Relaxed structures: Fr2NaAsBr6

Films of Fr2NaAsBr6 with (110) faces were cut to different thicknesses. Each has the bulk's composition, and bare surfaces. Indices refer to the conventional cell of the ordered crystal (Fm-3m). The in-plane lattice was held at the bulk's, and all atoms relaxed.

The (110) surface of Fr2NaAsBr6 (Fm-3m), 7.8 Å film, relaxed in HSE06:
20
Lattice="7.9587 0 0 0 11.2552 0 0 0 20.6323" pbc="T T F"
Br 2.15 0 6.399
Br 5.808 0 6.399
As 3.979 0 7.969
Br 3.979 2.684 8.058
Br 3.979 8.571 8.058
Na 3.979 5.628 8.407
Fr 0 2.618 8.75
Fr 0 8.637 8.75
Br 1.885 5.628 10.19
Br 6.073 5.628 10.19
Br 2.094 0 10.442
Br 5.865 0 10.442
Fr 3.979 3.009 11.882
Fr 3.979 8.246 11.882
Na 0 0 12.226
Br 0 2.943 12.575
Br 0 8.312 12.575
As 0 5.628 12.663
Br 1.829 5.628 14.234
Br 6.13 5.628 14.234

The (110) surface of Fr2NaAsBr6 (Fm-3m), 7.8 Å film, relaxed in PBEsol:
20
Lattice="7.8158 0 0 0 11.0532 0 0 0 20.6323" pbc="T T F"
Br 2.041 0 6.561
Br 5.775 0 6.561
As 3.908 0 8.158
Br 3.908 2.662 8.226
Br 3.908 8.391 8.226
Na 3.908 5.527 8.378
Fr 0 2.506 8.718
Fr 0 8.547 8.718
Br 1.821 5.527 10.183
Br 5.995 5.527 10.183
Br 2.087 0 10.45
Br 5.729 0 10.45
Fr 3.908 3.021 11.914
Fr 3.908 8.033 11.914
Na 0 0 12.254
Br 0 2.864 12.407
Br 0 8.189 12.407
As 0 5.527 12.474
Br 1.867 5.527 14.071
Br 5.949 5.527 14.071

The (110) surface of Fr2NaAsBr6 (Fm-3m), 7.8 Å film, relaxed in r2SCAN:
20
Lattice="7.9036 0 0 0 11.1774 0 0 0 20.6323" pbc="T T F"
Br 2.096 0 6.437
Br 5.807 0 6.437
As 3.952 0 8.013
Br 3.952 2.693 8.113
Br 3.952 8.484 8.113
Na 3.952 5.589 8.392
Fr 0 2.586 8.711
Fr 0 8.592 8.711
Br 1.869 5.589 10.19
Br 6.035 5.589 10.19
Br 2.083 0 10.442
Br 5.821 0 10.442
Fr 3.952 3.003 11.921
Fr 3.952 8.174 11.921
Na 0 0 12.24
Br 0 2.896 12.519
Br 0 8.282 12.519
As 0 5.589 12.619
Br 1.855 5.589 14.195
Br 6.048 5.589 14.195

The (110) surface of Fr2NaAsBr6 (Fm-3m), 11.7 Å film, relaxed in HSE06:
30
Lattice="7.9587 0 0 0 11.2552 0 0 0 24.5402" pbc="T T F"
Br 2.165 0 6.331
Br 5.794 0 6.331
As 3.979 0 7.969
Br 3.979 2.725 8.078
Br 3.979 8.53 8.078
Fr 0 2.507 8.501
Na 3.979 5.628 8.532
Fr 0 8.748 8.501
Br 2.04 0 10.197
Br 5.919 0 10.197
Br 1.833 5.628 10.354
Br 6.126 5.628 10.354
Na 0 0 12.27
Fr 3.979 2.583 12.27
Br 0 3.006 12.27
As 0 5.628 12.27
Br 0 8.249 12.27
Fr 3.979 8.672 12.27
Br 1.833 5.628 14.186
Br 6.126 5.628 14.186
Br 2.04 0 14.344
Br 5.919 0 14.344
Fr 0 2.507 16.039
Na 3.979 5.628 16.008
Fr 0 8.748 16.039
Br 3.979 2.725 16.462
Br 3.979 8.53 16.462
As 3.979 0 16.571
Br 2.165 0 18.21
Br 5.794 0 18.21

The (110) surface of Fr2NaAsBr6 (Fm-3m), 11.7 Å film, relaxed in PBEsol:
30
Lattice="7.8158 0 0 0 11.0532 0 0 0 24.5402" pbc="T T F"
Br 2.058 0 6.481
Br 5.758 0 6.481
As 3.908 0 8.135
Br 3.908 2.691 8.268
Br 3.908 8.362 8.268
Na 3.908 5.527 8.487
Fr 0 2.444 8.572
Fr 0 8.61 8.572
Br 2.038 0 10.272
Br 5.778 0 10.272
Br 1.825 5.527 10.372
Br 5.991 5.527 10.372
Na 0 0 12.27
Fr 3.908 2.633 12.27
Br 0 2.914 12.27
As 0 5.527 12.27
Br 0 8.139 12.27
Fr 3.908 8.42 12.27
Br 1.825 5.527 14.168
Br 5.991 5.527 14.168
Br 2.038 0 14.268
Br 5.778 0 14.268
Fr 0 2.444 15.968
Fr 0 8.61 15.968
Na 3.908 5.527 16.053
Br 3.908 2.691 16.272
Br 3.908 8.362 16.272
As 3.908 0 16.405
Br 2.058 0 18.059
Br 5.758 0 18.059

The (110) surface of Fr2NaAsBr6 (Fm-3m), 11.7 Å film, relaxed in r2SCAN:
30
Lattice="7.9036 0 0 0 11.1774 0 0 0 24.5402" pbc="T T F"
Br 2.112 0 6.37
Br 5.791 0 6.37
As 3.952 0 8.018
Br 3.952 2.729 8.151
Br 3.952 8.448 8.151
Fr 0 2.509 8.503
Na 3.952 5.589 8.497
Fr 0 8.669 8.503
Br 2.034 0 10.226
Br 5.869 0 10.226
Br 1.847 5.589 10.353
Br 6.057 5.589 10.353
Na 0 0 12.27
Fr 3.952 2.619 12.27
Br 0 2.956 12.27
As 0 5.589 12.27
Br 0 8.221 12.27
Fr 3.952 8.559 12.27
Br 1.847 5.589 14.187
Br 6.057 5.589 14.187
Br 2.034 0 14.315
Br 5.869 0 14.315
Fr 0 2.509 16.038
Na 3.952 5.589 16.043
Fr 0 8.669 16.038
Br 3.952 2.729 16.389
Br 3.952 8.448 16.389
As 3.952 0 16.522
Br 2.112 0 18.17
Br 5.791 0 18.17

The (110) surface of Fr2NaAsBr6 (Fm-3m), 15.6 Å film, relaxed in HSE06:
40
Lattice="7.9587 0 0 0 11.2552 0 0 0 28.448" pbc="T T F"
Br 2.159 0 6.281
Br 5.8 0 6.281
As 3.979 0 7.89
Br 3.979 2.707 8.001
Br 3.979 8.548 8.001
Na 3.979 5.628 8.447
Fr 0 2.555 8.521
Fr 0 8.7 8.521
Br 2.048 0 10.204
Br 5.911 0 10.204
Br 1.844 5.628 10.228
Br 6.114 5.628 10.228
Fr 3.979 2.739 12.068
Fr 3.979 8.517 12.068
Na 0 0 12.155
Br 0 2.985 12.326
As 0 5.628 12.3
Br 0 8.271 12.326
Br 1.863 5.628 14.04
Br 6.096 5.628 14.04
Br 2.116 0 14.408
Br 5.842 0 14.408
As 3.979 0 16.148
Br 3.979 2.643 16.122
Br 3.979 8.612 16.122
Na 3.979 5.628 16.293
Fr 0 2.889 16.38
Fr 0 8.366 16.38
Br 2.135 0 18.22
Br 5.824 0 18.22
Br 1.931 5.628 18.244
Br 6.027 5.628 18.244
Fr 3.979 3.072 19.927
Fr 3.979 8.183 19.927
Na 0 0 20.001
Br 0 2.92 20.447
Br 0 8.335 20.447
As 0 5.628 20.558
Br 1.821 5.628 22.167
Br 6.138 5.628 22.167

The (110) surface of Fr2NaAsBr6 (Fm-3m), 15.6 Å film, relaxed in PBEsol:
40
Lattice="7.8158 0 0 0 11.0532 0 0 0 28.448" pbc="T T F"
Br 2.055 0 6.508
Br 5.761 0 6.508
As 3.908 0 8.147
Br 3.908 2.681 8.267
Br 3.908 8.372 8.267
Na 3.908 5.527 8.457
Fr 0 2.46 8.611
Fr 0 8.593 8.611
Br 2.045 0 10.324
Br 5.771 0 10.324
Br 1.815 5.527 10.293
Br 6.001 5.527 10.293
Fr 3.908 2.715 12.2
Fr 3.908 8.338 12.2
Na 0 0 12.264
Br 0 2.9 12.324
As 0 5.527 12.273
Br 0 8.153 12.324
Br 1.875 5.527 14.056
Br 5.941 5.527 14.056
Br 2.033 0 14.392
Br 5.783 0 14.392
Br 3.908 2.626 16.124
Br 3.908 8.427 16.124
As 3.908 0 16.175
Fr 0 2.812 16.248
Na 3.908 5.527 16.184
Fr 0 8.242 16.248
Br 1.863 5.527 18.124
Br 5.953 5.527 18.124
Br 2.093 0 18.155
Br 5.723 0 18.155
Fr 3.908 3.067 19.837
Fr 3.908 7.986 19.837
Na 0 0 19.991
Br 0 2.846 20.181
Br 0 8.207 20.181
As 0 5.527 20.301
Br 1.853 5.527 21.94
Br 5.963 5.527 21.94

The (110) surface of Fr2NaAsBr6 (Fm-3m), 15.6 Å film, relaxed in r2SCAN:
40
Lattice="7.9036 0 0 0 11.1774 0 0 0 28.448" pbc="T T F"
Br 2.108 0 6.35
Br 5.796 0 6.35
As 3.952 0 7.972
Br 3.952 2.716 8.1
Br 3.952 8.461 8.1
Na 3.952 5.589 8.44
Fr 0 2.538 8.53
Fr 0 8.639 8.53
Br 2.043 0 10.248
Br 5.861 0 10.248
Br 1.843 5.589 10.252
Br 6.061 5.589 10.252
Fr 3.952 2.734 12.126
Fr 3.952 8.443 12.126
Na 0 0 12.205
Br 0 2.938 12.321
As 0 5.589 12.297
Br 0 8.24 12.321
Br 1.885 5.589 14.062
Br 6.019 5.589 14.062
Br 2.067 0 14.386
Br 5.837 0 14.386
Br 3.952 2.651 16.128
Br 3.952 8.526 16.128
As 3.952 0 16.151
Na 3.952 5.589 16.243
Fr 0 2.855 16.322
Fr 0 8.323 16.322
Br 2.109 0 18.196
Br 5.795 0 18.196
Br 1.909 5.589 18.2
Br 5.995 5.589 18.2
Fr 3.952 3.051 19.918
Fr 3.952 8.127 19.918
Na 0 0 20.008
Br 0 2.872 20.348
Br 0 8.305 20.348
As 0 5.589 20.476
Br 1.844 5.589 22.098
Br 6.06 5.589 22.098
